Relaxed structures: RbZn4P3

In RbZn4P3, every Zn atom was replaced by Be, Mg or Hg. Each began in the structure of RbZn4P3, and the atoms and the lattice relaxed within its symmetry.

RbBe4P3 (R-3m), relaxed in PBEsol (VASP):
{"group": "R-3m", "cell": {"a": 3.65, "c": 32.934}, "sites": [["Be", "6c", 0, 0, 0.1939], ["Be", "6c", 0, 0, 0.4257], ["P", "3b", 0, 0, 0.5], ["P", "6c", 0, 0, 0.2568], ["Rb", "3a", 0, 0, 0]]}

RbMg4P3 (R-3m), relaxed in PBEsol (VASP):
{"group": "R-3m", "cell": {"a": 4.278, "c": 35.883}, "sites": [["Mg", "6c", 0, 0, 0.1965], ["Mg", "6c", 0, 0, 0.4151], ["P", "3b", 0, 0, 0.5], ["P", "6c", 0, 0, 0.2654], ["Rb", "3a", 0, 0, 0]]}

RbHg4P3 (R-3m), unstable to distortion according to a learned potential, relaxed in PBEsol (VASP):
{"group": "R-3m", "cell": {"a": 4.339, "c": 37.443}, "sites": [["Hg", "6c", 0, 0, 0.1975], ["Hg", "6c", 0, 0, 0.4048], ["P", "3b", 0, 0, 0.5], ["P", "6c", 0, 0, 0.2671], ["Rb", "3a", 0, 0, 0]]}
